Relaxed structures: amorphous SiO2/HfO2 with an oxide layer of 50% Ba and 50% Cs

Each slab has the added oxide between SiO2 below and HfO2 above. Learned potentials melted, quenched and relaxed it. DFT then relaxed only its middle, for up to 12 steps.

A slab (Ba4Cs4Hf24O102Si24), relaxed in r2SCAN:
158
Lattice="10.5 0 0 0 10.5 0 0 0 30" pbc="T T F"
O 5.563 3.87 5.142
O 8.309 4.967 5.156
O 2.836 3.386 5.376
O 0.028 6.51 5.415
O 0.514 9.245 5.531
O 0.252 3.848 5.639
O 1.137 1.319 5.834
Si 7.028 4.199 5.844
Si 9.777 5.136 5.878
O 6.629 0.207 6.036
Si 4.324 3.213 6.018
O 9.182 0.542 6.055
O 4.456 1.588 6.147
O 7.637 2.713 6.052
Si 1.472 2.885 6.112
Si 0.607 7.782 6.246
O 4.326 9.26 6.195
Si 0.201 0.11 6.367
Si 5.103 0.162 6.588
Si 7.81 1.194 6.552
O 2.194 7.564 6.564
O 6.644 5.121 7.139
Si 3.623 8.075 7.134
O 4.559 6.758 7.348
O 4.365 4.037 7.44
O 9.522 5.233 7.465
O 10.154 7.907 7.569
O 1.792 2.909 7.704
Si 5.218 5.362 7.907
O 0.399 10.289 7.988
O 5.194 0.178 8.196
O 7.838 1.337 8.153
O 3.38 8.829 8.56
O 7.727 3.851 8.841
Si 10.381 8.952 8.801
Si 8.806 5.027 8.931
O 2.542 0.694 9.098
Si 2.064 2.22 9.158
O 8.902 9.193 9.315
Si 7.456 2.351 9.375
O 8.16 6.438 9.4
O 6.144 8.228 9.422
O 5.074 5.425 9.477
Cs 1.912 5.876 9.469
Si 5.552 9.78 9.567
O 5.896 2.362 9.802
O 3.263 3.095 9.832
O 1.184 8.802 9.791
Si 2.662 9.727 9.812
O 0.702 2.34 10.01
O 9.819 4.509 10.129
Si 7.151 7.287 10.343
O 6.868 10.457 10.394
O 4.217 9.7 10.54
O 8.559 2.212 10.562
Si 4.603 2.748 10.713
Si 8.315 9.713 10.734
Si 9.969 2.998 10.83
Si 4.961 5.585 11.134
O 6.394 6.317 11.381
O 7.858 8.306 11.415
O 9.559 10.384 11.477
O 1.943 10.453 11.531
O 4.987 4.034 11.616
O 4.237 1.534 11.672
O 3.751 6.435 11.67
Si 0.43 9.948 12.341
O 10.292 3.002 12.402
Si 3.034 0.856 12.567
O 0.488 8.441 12.701
O 2.183 2.165 13.082
Ba 5.3 8.341 13.168
O 0.315 0.543 13.531
Si 0.623 2.164 13.636
O 3.678 10.406 13.626
Ba 1.858 6.588 13.894
O 5.995 6.225 14.373
Cs 5.028 2.51 14.778
O 0.291 2.73 15.052
O 3.782 7.754 15.086
O 3.453 4.842 15.245
Cs 8.32 4.65 15.535
Hf 4.773 6.274 15.844
O 0.642 5.572 16.05
Cs 3.563 10.213 16.574
Hf 2.168 4.57 16.748
O 6.458 1.393 16.992
O 2.781 2.567 17.032
O 6.181 6.425 17.29
O 3.133 6.169 17.544
Ba 10.298 1.879 17.788
Ba 10.287 7.176 18.072
O 1.675 8.85 18.607
O 8.173 3.023 18.733
O 1.504 3.924 18.669
Hf 6.405 1.953 18.761
O 4.953 3.51 18.764
O 8.102 8.234 18.821
O 4.891 8.672 18.789
Hf 3.098 2.436 19.003
Hf 6.395 7.201 19.069
Hf 3.121 7.462 19.154
O 9.858 0.041 19.441
O 4.505 0.999 19.388
O 1.762 1.111 19.59
O 9.805 5.419 19.754
O 6.901 0.357 19.987
O 6.949 5.539 20.048
O 4.602 6.392 20.01
O 1.743 6.46 20.079
Hf 8.419 9.511 20.331
Hf 1.161 9.839 20.273
Hf 8.413 4.138 20.371
Hf 5.045 9.868 20.415
Hf 5.094 4.546 20.478
Hf 1.069 4.672 20.468
O 3.131 3.599 20.795
O 3.146 8.909 20.825
O 6.544 8.473 20.924
O 10.151 8.538 20.947
O 6.574 3.166 20.957
O 10.15 3.205 20.982
O 1.37 4.509 22.569
O 4.869 4.508 22.569
O 8.372 4.513 22.576
O 1.361 9.758 22.556
O 4.866 9.756 22.555
O 8.364 9.76 22.556
O 1.365 1.982 22.761
O 4.868 1.981 22.758
O 8.367 1.985 22.764
O 1.37 7.229 22.753
O 4.868 7.227 22.754
O 8.369 7.231 22.762
Hf 3.117 3.097 23.05
Hf 3.119 8.345 23.036
Hf 6.617 8.345 23.04
Hf 10.119 8.347 23.038
Hf 6.617 3.099 23.055
Hf 10.118 3.099 23.057
Hf 1.364 0.507 24.144
Hf 4.866 0.507 24.143
Hf 8.365 0.507 24.145
Hf 1.371 5.762 24.151
Hf 4.868 5.761 24.152
Hf 8.371 5.764 24.158
O 3.121 4.465 24.524
O 6.619 4.465 24.53
O 10.126 4.466 24.533
O 3.116 9.714 24.507
O 6.614 9.712 24.512
O 10.113 9.712 24.513
O 3.115 1.654 24.573
O 6.614 1.654 24.577
O 10.115 1.653 24.578
O 3.119 6.91 24.572
O 6.617 6.909 24.573
O 10.123 6.91 24.571

A slab (Ba4Cs4Hf24O102Si24), relaxed in r2SCAN:
158
Lattice="10.5 0 0 0 10.5 0 0 0 30" pbc="T T F"
O 8.124 0.929 5.252
O 7.974 6.078 5.396
O 0.269 1.223 5.524
O 9.106 3.44 5.453
O 7.489 8.835 5.469
O 5.513 0.102 5.566
Si 9.298 1.867 5.891
Si 7.098 10.354 5.914
O 2.879 0.58 6.065
Si 7.268 7.373 6.15
O 4.642 2.486 6.157
Si 8.251 4.642 6.175
O 5.643 7.14 6.19
O 1.047 9.253 6.329
Si 1.318 0.357 6.445
Si 4.408 0.924 6.449
O 6.774 4.021 6.375
O 4.247 4.987 6.412
O 2.831 7.26 6.508
Si 5.257 3.793 6.844
Si 4.265 6.544 6.832
Si 1.547 7.996 7.235
O 7.22 0.104 7.526
O 9.171 1.807 7.511
O 0.276 7.023 7.518
O 9.016 5.047 7.564
O 8.074 7.434 7.583
O 4.71 0.629 8.039
O 1.049 0.831 7.982
Si 9.333 6.546 8.138
O 5.75 8.758 8.342
O 5.366 3.629 8.456
O 4.401 6.579 8.454
O 2.059 8.61 8.643
Si 6.03 10.327 8.58
Si 10.263 1.562 8.663
O 2.837 3.448 9.016
O 0.164 3.039 9.195
Si 5.2 7.631 9.407
Si 4.335 3.488 9.706
O 9.117 6.415 9.743
O 9.466 0.733 9.786
O 6.736 0.227 9.994
Si 1.56 3.202 9.987
O 8.499 8.818 10.095
Si 2.418 8.365 10.197
O 6.497 7.094 10.253
O 4.05 8.27 10.381
O 1.851 1.722 10.537
Si 8.277 10.362 10.467
O 4.661 2.167 10.604
O 1.706 6.985 10.645
Si 8.088 7.356 10.62
O 4.475 4.73 10.753
O 1.786 9.582 11.046
O 1.3 4.375 11.069
Cs 7.804 3.549 11.171
Si 1.839 0.576 11.666
Si 1.54 5.839 11.767
O 8.459 0.051 12.028
Si 4.401 1.859 12.229
O 8.385 7.116 12.18
O 3.25 0.694 12.447
Si 4.218 4.754 12.414
O 0.554 0.987 12.53
O 2.903 5.737 12.635
O 3.635 3.236 12.741
O 0.304 6.129 12.749
O 5.697 1.504 13.03
Si 9.568 0.542 13.158
O 5.469 5.117 13.269
Si 9.284 6.413 13.401
O 8.95 1.872 13.737
O 8.679 4.993 13.789
O 10.002 9.758 13.989
Ba 0.223 3.511 14.414
Cs 6.511 9.343 14.544
Ba 6.644 3.185 14.724
O 9.45 7.298 14.735
Cs 3.237 6.69 15.641
Cs 3.077 1.022 15.891
Hf 9.958 9.025 15.88
O 8.838 0.164 16.162
O 1.854 4.227 16.174
O 8.711 3.229 16.292
O 1.238 8.986 16.771
O 5.061 2.895 16.855
Ba 8.362 5.689 16.9
O 5.098 8.299 16.971
O 8.8 8.162 17.233
Hf 9.142 1.675 17.345
O 0.498 2.291 17.68
Hf 1.621 3.957 18.007
O 3.427 5.043 18.52
O 0.03 5.116 18.5
Hf 4.919 3.563 18.606
O 6.552 4.768 18.581
O 3.4 10.287 18.562
O 10.193 10.314 18.58
Hf 4.889 8.771 18.752
Hf 1.494 9.264 18.816
O 6.816 9.673 18.864
O 8.072 1.783 19.045
Hf 8.787 8.924 19.092
O 2.803 2.583 19.215
O 2.926 7.805 19.275
O 8.304 7.014 19.671
O 0.166 7.946 19.666
O 5.312 2.008 19.861
O 5.342 7.156 19.93
Hf 6.841 0.679 20.215
Hf 3.489 0.961 20.216
Hf 3.459 6.117 20.226
Hf 10.213 6.052 20.224
Ba 10.407 2 20.306
Hf 6.819 5.767 20.26
O 1.736 10.399 20.613
O 1.592 5.198 20.718
O 5.004 4.773 20.783
O 8.655 4.782 20.81
O 5.036 10.118 20.753
O 8.52 10.119 20.809
O 3.343 0.872 22.409
O 6.843 0.872 22.411
O 10.343 0.865 22.413
O 3.344 6.123 22.414
O 6.843 6.124 22.417
O 10.347 6.115 22.416
O 3.344 3.597 22.61
O 6.847 3.598 22.605
O 10.346 3.589 22.607
O 3.345 8.845 22.611
O 6.843 8.846 22.61
O 10.344 8.839 22.598
Hf 1.594 4.71 22.899
Hf 5.096 4.714 22.895
Hf 8.598 4.712 22.898
Hf 1.593 9.959 22.891
Hf 5.093 9.962 22.897
Hf 8.595 9.961 22.892
Hf 3.343 2.124 23.995
Hf 6.844 2.128 23.994
Hf 10.344 2.121 23.998
Hf 3.343 7.374 24
Hf 6.843 7.377 24.001
Hf 10.344 7.376 23.996
O 1.593 0.829 24.363
O 5.091 0.834 24.366
O 8.593 0.831 24.365
O 1.592 3.271 24.427
O 5.096 3.274 24.419
O 8.594 3.273 24.424
O 1.597 6.081 24.37
O 5.092 6.083 24.369
O 8.594 6.083 24.369
O 1.589 8.524 24.422
O 5.094 8.525 24.428
O 8.598 8.526 24.421

A slab (Ba4Cs4Hf24O102Si24), relaxed in r2SCAN:
158
Lattice="10.5 0 0 0 10.5 0 0 0 30" pbc="T T F"
O 7.371 4.934 5.238
O 4.651 5.591 5.21
O 2.756 3.813 5.447
O 6.246 7.569 5.425
O 1.428 1.684 5.486
O 9.384 2.866 5.48
O 9.777 0.232 5.75
Si 6.162 5.963 5.727
O 4.251 1.66 5.912
Si 3.29 5.213 6.029
O 2.093 6.323 6.041
Si 10.389 1.69 6.054
Si 2.782 2.344 6.134
O 6.855 2.518 6.09
Si 8.045 3.649 6.067
O 6.211 10.37 6.051
O 8.3 8.687 6.198
O 0.492 8.458 6.388
Si 6.706 8.83 6.371
Si 5.757 1.38 6.525
Si 9.676 9.382 6.634
Si 1.117 7.121 7.08
O 6.214 5.723 7.333
O 8.59 4.231 7.507
O 3.717 4.89 7.559
O 10.267 6.33 7.566
O 10.495 1.789 7.686
O 2.528 2.356 7.753
O 6.161 8.542 7.868
O 5.701 1.542 8.138
O 9.468 9.701 8.204
Si 9.78 4.975 8.332
O 0.676 4.146 8.37
Si 5.046 5.304 8.365
O 2.06 7.514 8.351
Si 1.121 2.605 8.527
O 5.686 4.06 9.162
O 4.294 9.676 9.298
O 4.255 6.326 9.404
Si 5.839 9.058 9.405
O 1.439 10.078 9.431
Si 5.754 2.476 9.471
Si 10.301 9.885 9.562
Si 2.746 6.877 9.691
O 9.57 5.347 9.912
O 6.925 10.177 9.899
O 9.452 0.658 10.14
O 1.174 2.259 10.083
Si 2.888 9.688 10.137
O 7.155 2.195 10.283
O 4.456 2.141 10.364
O 1.748 5.795 10.381
O 10.028 8.54 10.405
O 5.958 7.911 10.526
Si 7.888 0.771 10.601
O 2.777 8.157 10.715
Si 0.268 5.516 11.028
O 3.055 0.192 11.398
Si 1.06 2.612 11.655
Si 3.819 1.608 11.761
O 0.414 4.105 11.853
Si 9.599 8.114 11.927
O 10.435 6.697 12.101
Si 6.39 7.65 12.119
O 8.044 7.866 12.078
O 8.133 0.645 12.213
O 2.593 2.644 12.209
O 0.215 1.521 12.486
O 6.054 6.193 12.757
O 10.13 9.412 12.785
O 4.883 1.529 12.915
Si 9.584 0.456 13.057
O 5.799 8.803 13.095
Cs 2.906 8.905 13.735
Ba 5.686 3.884 13.953
Cs 1.921 5.331 14.445
Ba 6.631 0.261 14.505
O 9.212 0.757 14.551
O 9.288 7.204 15.022
Ba 6.729 7.164 15.239
O 5.219 2.175 15.756
O 5.117 5.018 16.01
O 4.145 7.812 16.146
Cs 9.727 2.99 16.234
O 0.668 5.626 16.823
Hf 9.591 6.745 16.841
O 6.994 9.441 16.753
O 8.052 5.428 16.932
Hf 4.51 3.284 17.216
O 2.981 4.64 17.269
Hf 4.21 6.343 17.367
Cs 1.099 10.171 17.369
Ba 4.587 10.2 17.422
O 9.48 8.446 18.03
O 3.277 1.905 18.085
O 9.409 0.949 18.346
O 5.978 6.641 18.412
O 2.568 6.926 18.441
Hf 7.97 10.053 18.356
O 6.424 0.91 18.553
O 5.822 3.76 18.69
Hf 1.352 5.126 18.766
Hf 7.545 5.176 18.872
O 9.614 5.964 18.946
O 0.438 3.332 18.951
O 4.36 8.921 19.637
O 8.125 3.461 19.712
O 2.789 4.199 19.843
O 7.741 8.828 19.917
Hf 9.707 2.111 19.983
Hf 6.348 2.195 20.032
Hf 2.663 2.318 20.025
Hf 9.749 7.686 20.02
O 0.909 8.84 19.959
Hf 5.95 7.734 20.174
Hf 2.658 7.864 20.195
O 7.653 6.338 20.541
O 1.018 6.351 20.545
O 7.96 1.077 20.631
O 0.976 1.255 20.572
O 4.46 1.493 20.565
O 4.373 6.553 20.669
O 2.669 2.367 22.233
O 6.163 2.366 22.227
O 9.672 2.369 22.225
O 2.669 7.616 22.23
O 6.166 7.617 22.229
O 9.67 7.62 22.227
O 2.667 5.094 22.423
O 6.164 5.095 22.418
O 9.666 5.097 22.42
O 2.669 10.343 22.421
O 6.165 10.345 22.425
O 9.669 10.349 22.421
Hf 0.92 0.965 22.714
Hf 4.417 0.963 22.718
Hf 7.917 0.962 22.712
Hf 0.916 6.214 22.713
Hf 4.415 6.215 22.714
Hf 7.916 6.214 22.713
Hf 2.666 3.63 23.815
Hf 6.165 3.628 23.808
Hf 9.666 3.628 23.808
Hf 2.667 8.879 23.812
Hf 6.167 8.878 23.813
Hf 9.668 8.881 23.809
O 0.917 2.339 24.184
O 4.418 2.34 24.187
O 7.918 2.339 24.178
O 0.914 4.78 24.238
O 4.417 4.781 24.241
O 7.914 4.778 24.234
O 0.917 7.591 24.181
O 4.416 7.589 24.185
O 7.918 7.589 24.181
O 0.917 10.032 24.239
O 4.415 10.03 24.245
O 7.917 10.03 24.238

A slab (Ba4Cs4Hf24O102Si24), relaxed in r2SCAN:
158
Lattice="10.5 0 0 0 10.5 0 0 0 30" pbc="T T F"
O 0.847 8.879 5.063
O 0.932 1.259 5.279
O 0.265 6.257 5.39
O 2.784 7.264 5.406
Si 1.23 7.497 5.834
Si 0.783 10.255 5.915
O 1.045 3.868 5.984
O 5.348 8.243 6.016
O 8.918 4.305 6.052
O 4.71 5.647 6.143
Si 10.377 4.962 6.297
Si 4.135 7.156 6.262
Si 1.398 2.364 6.408
O 9.794 10.191 6.511
O 8.168 1.87 6.634
O 2.973 2.084 6.71
O 4.761 0.127 6.8
O 6.418 3.913 6.83
O 2.071 10.156 6.933
Si 7.937 3.423 7.007
O 7.31 9.97 7.016
Si 5.804 9.42 7.084
Si 8.584 0.428 7.258
Si 3.33 0.616 7.339
Si 5.347 4.935 7.459
O 1.03 7.616 7.463
O 0.608 2.029 7.789
O 3.703 7.353 7.821
O 10.328 5.417 7.859
O 4.253 4.157 8.368
O 5.888 6.121 8.481
O 8.192 3.64 8.581
Si 0.256 6.779 8.628
O 5.713 8.797 8.588
O 9.165 0.664 8.78
O 3.46 0.611 8.947
Si 4.938 7.411 8.878
Si 10.44 1.587 9.175
O 9.444 7.495 9.259
Si 4.17 3.616 9.912
O 1.228 6.39 9.871
O 1.057 0.772 10.017
O 2.777 2.814 10.123
O 10.068 2.855 10.096
Si 8.774 3.841 10.06
Si 2.654 1.171 10.247
O 5.4 2.598 10.259
O 4.659 7.519 10.446
O 8.919 5.366 10.478
Si 8.809 7.111 10.759
O 4.16 4.857 10.984
O 7.085 0.577 11.061
O 7.748 3.155 11.137
O 8.513 8.771 11.14
O 7.161 6.754 11.301
Si 6.517 2.067 11.352
Si 0.931 6.019 11.449
Si 5.768 7.538 11.625
O 3.002 0.731 11.724
O 0.739 4.534 11.901
O 10.123 6.982 11.869
Si 7.572 9.796 11.973
O 2.343 6.563 12.185
O 6.12 8.98 12.218
Cs 0.685 9.595 12.333
Si 3.686 5.644 12.353
O 4.949 6.675 12.749
O 6.069 2.284 12.871
Ba 6.798 4.679 13.091
Ba 1.773 2.878 13.18
O 8.214 10.145 13.384
O 3.718 4.611 13.57
Cs 4.502 0.015 14.02
Cs 8.984 7.609 14.786
O 1.244 4.922 15.057
O 6.403 5.605 15.382
Cs 7.849 1.496 15.455
O 0.346 2.138 15.616
Ba 3.652 5.47 16.015
O 8.787 4.627 16.124
Hf 0.223 3.938 16.263
Si 7.315 5.146 16.601
O 3.343 9.97 16.799
O 4.937 7.672 17.221
O 6.552 3.919 17.379
Si 3.723 8.688 17.636
O 1.611 3.996 17.715
O 7.508 6.389 17.678
Ba 1.079 0.487 17.852
O 2.36 7.77 17.914
Hf 6.296 7.382 18.835
O 9.983 2.402 19.035
O 9.937 8.891 18.979
O 7.159 9.261 19.016
O 4.5 9.186 19.101
O 7.347 1.869 19.243
O 4.846 2.083 19.22
O 5.233 5.574 19.218
Hf 6.224 3.638 19.292
O 0.053 5.694 19.372
Hf 0.959 7.659 19.44
Hf 0.967 3.68 19.543
Hf 6.11 0.334 19.701
O 1.992 1.877 19.82
O 1.828 9.421 20.076
O 7.8 4.146 20.39
O 7.759 7.166 20.389
O 2.631 4.171 20.631
O 2.547 7.043 20.63
Hf 8.789 9.118 20.613
Hf 8.894 2.022 20.664
Hf 3.598 2.281 20.771
Hf 3.985 5.66 20.813
Hf 9.074 5.677 20.765
Hf 3.497 8.929 20.856
O 7.456 0.237 21.116
O 4.611 0.338 21.194
O 9.977 0.364 21.162
O 5.073 3.831 21.225
O 5.014 7.438 21.226
O 10.192 3.804 21.273
O 10.199 7.503 21.251
O 3.75 2.131 22.887
O 8.998 2.129 22.883
O 3.745 5.623 22.889
O 8.995 5.623 22.891
O 3.749 9.122 22.89
O 8.997 9.12 22.889
O 1.023 2.126 23.084
O 6.274 2.124 23.079
O 1.021 5.625 23.092
O 6.272 5.623 23.086
O 1.023 9.122 23.087
O 6.273 9.123 23.084
Hf 5.161 0.375 23.373
Hf 10.411 0.374 23.37
Hf 5.157 3.874 23.372
Hf 10.408 3.874 23.376
Hf 5.158 7.372 23.373
Hf 10.408 7.374 23.379
Hf 2.495 2.125 24.471
Hf 7.745 2.125 24.468
Hf 2.494 5.623 24.476
Hf 7.743 5.623 24.474
Hf 2.494 9.123 24.474
Hf 7.743 9.122 24.472
O 3.788 0.376 24.843
O 9.037 0.377 24.838
O 3.786 3.874 24.845
O 9.037 3.873 24.848
O 3.785 7.373 24.844
O 9.035 7.374 24.849
O 1.348 0.375 24.897
O 6.598 0.376 24.897
O 1.345 3.872 24.903
O 6.595 3.873 24.897
O 1.345 7.376 24.907
O 6.595 7.375 24.9
